Relaxed structures: F-43m AlP(110) on Fm-3m SrS(100)

5 cells of AlP(110) on 6 of SrS(100), with [1-11] along [01-3]; the film is strained by +4.6% and −1.4% in the plane and −1.3% along its normal. The learned potential PET-MAD placed the film on the substrate, for up to three pairs of terminations. DFT then relaxed up to 6 Å on each side of the interface, with the rest of the substrate held and the rest of the film rigid, and the same atoms of each slab alone.

The interface (50 Al, 50 P, 36 S and 36 Sr atoms), relaxed in r2SCAN+rVV10:
172
Lattice="4.2603 8.5205 0 -8.5205 8.5205 0 0 0 50.4" pbc="T T F"
Sr -2.126 2.133 7.624
S -4.257 4.264 7.579
S 0.004 4.264 7.579
Sr -6.387 6.393 7.624
Sr -2.126 6.393 7.624
Sr 2.134 6.393 7.624
S -8.517 8.524 7.579
S -4.257 8.524 7.579
S 0.004 8.524 7.579
Sr -6.387 10.653 7.624
Sr -2.126 10.653 7.624
S -4.257 12.784 7.579
S -2.127 2.134 10.582
Sr -4.255 4.264 10.566
Sr 0.005 4.264 10.566
S -6.387 6.395 10.582
S -2.127 6.395 10.582
S 2.133 6.395 10.582
Sr -8.516 8.524 10.566
Sr -4.255 8.524 10.566
Sr 0.005 8.524 10.566
S -6.387 10.655 10.582
S -2.127 10.655 10.582
Sr -4.255 12.785 10.566
S 0 0 13.588
Sr -2.13 2.13 13.588
S -4.26 4.26 13.588
S 0 4.26 13.588
Sr -6.39 6.39 13.588
Sr -2.13 6.39 13.588
Sr 2.13 6.39 13.588
S -4.26 8.521 13.588
S 0 8.521 13.588
Sr -6.39 10.651 13.588
Sr -2.13 10.651 13.588
S -4.26 12.781 13.588
Sr 0 0 16.601
S -2.13 2.13 16.601
Sr -4.26 4.26 16.601
Sr 0 4.26 16.601
S -6.39 6.39 16.601
S -2.13 6.39 16.601
S 2.13 6.39 16.601
Sr -4.26 8.521 16.601
Sr 0 8.521 16.601
S -6.39 10.651 16.601
S -2.13 10.651 16.601
Sr -4.26 12.781 16.601
Sr -2.097 2.119 19.643
S -4.247 4.296 19.61
S -0.067 4.312 19.633
Sr -6.375 6.391 19.563
Sr -2.17 6.435 19.639
Sr 2.138 6.379 19.582
S -8.474 8.489 19.638
S 0.003 8.495 19.607
Sr -2.134 10.623 19.563
Sr -6.409 10.674 19.586
S -4.208 12.798 19.58
S -4.313 8.507 19.7
S 2.168 6.35 22.434
S -2.021 10.58 22.382
S -6.45 10.797 22.438
S -2.038 2.115 22.613
Sr 0.082 8.516 22.595
Sr 0.037 12.628 22.599
Sr -4.258 12.729 22.561
Sr 0.026 4.338 22.707
Sr -4.259 17.012 22.724
Sr -4.341 8.851 22.947
S -2.423 6.614 22.961
S -2.166 14.704 23.394
Al -2.626 6.365 25.348
P -3.171 11.468 25.424
P -3.952 4.465 25.542
P -0.295 6.13 25.479
P 2.969 7.94 25.538
P -6.491 9.597 25.518
Al -1.969 13.586 25.456
Al -5.339 11.513 26.094
Al -0.16 1.307 26.164
Al 0.771 8.036 26.171
P -3.452 7.942 27.187
Al -2.523 10.142 27.298
Al -5.803 8.368 27.416
Al 0.922 11.849 27.45
P -2.619 14.79 27.423
P -0.983 2.947 27.544
Al 0.13 5.041 27.507
P -0.153 9.722 27.452
Al -4.924 15.233 27.457
P -6.075 13.146 27.555
Al -2.891 6.764 29.262
P -6.449 9.672 29.349
P -3.048 11.361 29.325
Al -2.006 13.515 29.342
Al -0.281 1.591 29.409
P -3.921 4.603 29.374
P -0.547 6.314 29.387
P 2.884 7.992 29.36
Al 0.528 8.431 29.385
Al -5.38 11.804 29.413
P -0.943 2.885 31.267
Al -3.286 3.311 31.267
Al 0.122 5.016 31.267
P -3.499 7.998 31.267
Al -5.842 8.424 31.267
P -0.091 9.702 31.267
Al -2.434 10.128 31.267
P -6.055 13.11 31.267
P -2.647 14.814 31.267
Al -4.99 15.24 31.267
Al -0.304 1.607 33.173
P -3.925 4.59 33.173
P -0.517 6.294 33.173
Al -2.86 6.72 33.173
P 2.892 7.998 33.173
Al 0.548 8.424 33.173
P -6.481 9.702 33.173
P -3.073 11.406 33.173
Al -5.416 11.832 33.173
Al -2.008 13.536 33.173
P -0.943 2.885 35.08
Al -3.286 3.311 35.08
Al 0.122 5.016 35.08
P -3.499 7.998 35.08
Al -5.842 8.424 35.08
P -0.091 9.702 35.08
Al -2.434 10.128 35.08
P -6.055 13.11 35.08
P -2.647 14.814 35.08
Al -4.99 15.24 35.08
Al -0.304 1.607 36.987
P -3.925 4.59 36.987
P -0.517 6.294 36.987
Al -2.86 6.72 36.987
P 2.892 7.998 36.987
Al 0.548 8.424 36.987
P -6.481 9.702 36.987
P -3.073 11.406 36.987
Al -5.416 11.832 36.987
Al -2.008 13.536 36.987
P -0.931 2.869 38.903
Al -3.279 3.304 38.871
Al 0.129 5.008 38.871
P -3.487 7.981 38.903
Al -5.835 8.416 38.871
P -0.079 9.685 38.903
Al -2.427 10.12 38.871
P -6.044 13.093 38.903
P -2.635 14.797 38.903
Al -4.983 15.232 38.871
P -3.926 4.598 40.789
P -0.518 6.302 40.789
P 2.891 8.006 40.789
P -6.482 9.71 40.789
P -3.074 11.414 40.789
Al -0.303 1.613 40.87
Al -2.859 6.725 40.87
Al 0.549 8.43 40.87
Al -5.415 11.838 40.87
Al -2.007 13.542 40.87
Al 0.307 4.655 42.23
Al -5.657 8.063 42.23
Al -2.249 9.768 42.23
Al 1.16 11.472 42.23
Al -4.805 14.88 42.23
P -0.89 2.787 42.84
P -3.446 7.899 42.84
P -0.038 9.603 42.84
P -6.002 13.011 42.84
P -2.594 14.715 42.84

The strained slab of F-43m AlP(110) alone (50 Al and 50 P atoms), relaxed in r2SCAN+rVV10:
100
Lattice="4.2603 8.5205 0 -8.5205 8.5205 0 0 0 30.72" pbc="T T F"
P -3.877 4.503 6.648
P -0.469 6.207 6.648
P 2.939 7.911 6.647
P -6.432 9.616 6.647
P -3.024 11.32 6.646
Al -0.124 1.26 7.257
Al -2.68 6.373 7.257
Al 0.727 8.078 7.257
Al -5.235 11.485 7.256
Al -1.828 13.189 7.257
Al -3.29 3.332 8.618
Al 0.117 5.035 8.617
Al -5.847 8.443 8.617
Al -2.44 10.148 8.616
Al -4.995 15.26 8.617
P -0.949 2.906 8.697
P -3.506 8.02 8.697
P -0.098 9.724 8.698
P -6.062 13.131 8.698
P -2.654 14.835 8.699
Al -0.303 1.614 10.617
P -3.919 4.588 10.585
P -0.512 6.291 10.585
Al -2.859 6.728 10.616
P 2.897 7.995 10.585
Al 0.549 8.431 10.617
P -6.475 9.699 10.585
P -3.067 11.403 10.584
Al -5.415 11.838 10.617
Al -2.007 13.542 10.617
P -0.949 2.901 12.501
Al -3.292 3.327 12.501
Al 0.116 5.031 12.501
P -3.505 8.013 12.501
Al -5.848 8.439 12.501
P -0.097 9.717 12.501
Al -2.44 10.143 12.501
P -6.062 13.125 12.501
P -2.653 14.829 12.501
Al -4.997 15.255 12.501
Al -0.31 1.623 14.408
P -3.931 4.605 14.408
P -0.523 6.309 14.408
Al -2.866 6.735 14.408
P 2.885 8.013 14.408
Al 0.542 8.439 14.408
P -6.488 9.717 14.408
P -3.079 11.421 14.408
Al -5.422 11.847 14.408
Al -2.014 13.551 14.408
P -0.949 2.901 16.314
Al -3.292 3.327 16.314
Al 0.116 5.031 16.314
P -3.505 8.013 16.314
Al -5.848 8.439 16.314
P -0.097 9.717 16.314
Al -2.44 10.143 16.314
P -6.062 13.125 16.314
P -2.653 14.829 16.314
Al -4.997 15.255 16.314
Al -0.31 1.623 18.221
P -3.931 4.605 18.221
P -0.523 6.309 18.221
Al -2.866 6.735 18.221
P 2.885 8.013 18.221
Al 0.542 8.439 18.221
P -6.488 9.717 18.221
P -3.079 11.421 18.221
Al -5.422 11.847 18.221
Al -2.014 13.551 18.221
P -0.938 2.884 20.137
Al -3.286 3.319 20.105
Al 0.122 5.023 20.105
P -3.494 7.996 20.137
Al -5.842 8.431 20.105
P -0.086 9.7 20.137
Al -2.434 10.135 20.105
P -6.05 13.109 20.137
P -2.642 14.813 20.137
Al -4.99 15.248 20.105
P -3.932 4.613 22.024
P -0.524 6.317 22.024
P 2.884 8.021 22.024
P -6.488 9.725 22.024
P -3.08 11.43 22.024
Al -0.309 1.628 22.104
Al -2.865 6.741 22.104
Al 0.543 8.445 22.104
Al -5.421 11.853 22.104
Al -2.013 13.557 22.104
Al 0.301 4.67 23.464
Al -5.664 8.079 23.464
Al -2.255 9.783 23.464
Al 1.153 11.487 23.464
Al -4.811 14.895 23.464
P -0.896 2.802 24.074
P -3.452 7.914 24.074
P -0.044 9.618 24.074
P -6.009 13.027 24.074
P -2.6 14.731 24.074
